Relaxed structures: I4/mmm BaO2(001) on Pm-3m SrTiO3(100)

1 cell of BaO2(001) on 1 of SrTiO3(100), with [010] along [010]; the film is strained by +2.9% and +2.9% in the plane and −1.0% along its normal. The learned potential PET-MAD placed the film on the substrate, for up to three pairs of terminations. DFT then relaxed up to 6 Å on each side of the interface, with the rest of the substrate held and the rest of the film rigid, and the same atoms of each slab alone.

The interface (6 Ba, 27 O, 5 Sr and 5 Ti atoms), relaxed in r2SCAN+rVV10:
43
Lattice="3.902 0 0 0 3.902 0 0 0 51.2" pbc="T T F"
O 1.948 1.948 6.823
Sr 0.004 0.002 7.032
Ti 1.952 1.952 8.724
O 3.901 1.949 8.769
O 1.95 3.9 8.768
O 1.95 1.949 10.735
Sr 0.002 0.001 10.777
O 1.951 0 12.67
O 0 1.951 12.67
Ti 1.951 1.951 12.67
Sr 0 0 14.621
O 1.951 1.951 14.621
O 1.951 0 16.572
O 0 1.951 16.572
Ti 1.951 1.951 16.572
Sr 0 0 18.523
O 1.951 1.951 18.523
O 0.001 1.946 20.464
Ti 1.948 1.967 20.464
O 1.952 3.897 20.472
O 1.953 1.94 22.416
Sr 3.898 0.024 22.453
O 0.002 1.931 24.309
Ti 1.948 2.006 24.325
O 1.954 3.872 24.396
O 1.951 1.76 26.326
Ba 0 3.892 26.705
O 1.952 2.39 27.629
O 0.001 0.199 29.439
Ba 1.953 2.099 30.225
O 0.002 0.166 30.924
O 1.954 2.117 32.805
Ba 0.003 0.166 33.55
O 1.953 2.117 34.295
O 0.003 0.166 36.176
Ba 1.954 2.117 36.921
O 0.002 0.166 37.666
O 1.954 2.117 39.547
Ba 3.894 0.158 40.285
O 1.946 2.117 41.025
O 3.898 0.163 42.883
Ba 1.944 2.101 43.62
O 3.896 0.156 44.379

The strained slab of I4/mmm BaO2(001) alone (6 Ba and 12 O atoms), relaxed in r2SCAN+rVV10:
18
Lattice="3.902 0 0 0 3.902 0 0 0 32" pbc="T T F"
O 1.949 2.138 6.847
Ba 3.9 0.185 7.619
O 1.95 2.142 8.336
O 3.899 0.193 10.211
Ba 1.952 2.138 10.947
O 0.004 0.192 11.687
O 1.956 2.143 13.569
Ba 0.004 0.192 14.313
O 1.955 2.143 15.058
O 0.004 0.192 16.94
Ba 1.956 2.143 17.684
O 0.004 0.192 18.429
O 1.956 2.143 20.311
Ba 3.897 0.184 21.048
O 1.948 2.143 21.789
O 3.9 0.189 23.646
Ba 1.946 2.127 24.384
O 3.898 0.182 25.142

The interface (6 Ba, 27 O, 5 Sr and 5 Ti atoms), relaxed in r2SCAN+rVV10:
43
Lattice="3.902 0 0 0 3.902 0 0 0 51.2" pbc="T T F"
O 1.989 0.034 6.621
O 0.046 1.979 6.627
Ti 1.89 1.905 6.715
Sr 3.867 3.886 8.455
O 1.97 1.957 8.555
O 1.979 0.001 10.506
Ti 1.908 1.948 10.523
O 0.022 1.952 10.506
Sr 0 0 12.445
O 1.951 1.951 12.445
O 1.951 0 14.396
O 0 1.951 14.396
Ti 1.951 1.951 14.396
Sr 0 0 16.347
O 1.951 1.951 16.347
O 1.951 0 18.298
O 0 1.951 18.298
Ti 1.951 1.951 18.298
Sr 3.9 0.001 20.201
O 1.953 1.951 20.242
O 1.952 0 22.186
O 0.002 1.952 22.186
Ti 1.946 1.956 22.233
Sr 3.897 0.003 23.925
O 1.954 1.951 24.171
O 0.002 0.004 26.295
Ba 1.953 1.952 26.976
O 0.004 0.01 27.76
O 1.954 1.962 29.633
Ba 0.003 0.004 30.378
O 1.956 1.96 31.113
O 0.005 0.009 32.995
Ba 1.956 1.96 33.739
O 0.005 0.009 34.484
O 1.956 1.96 36.366
Ba 0.005 0.009 37.11
O 1.956 1.96 37.855
O 0.005 0.009 39.737
Ba 1.946 1.952 40.474
O 3.899 0.008 41.215
O 1.95 1.957 43.072
Ba 3.897 3.895 43.81
O 1.948 1.95 44.568
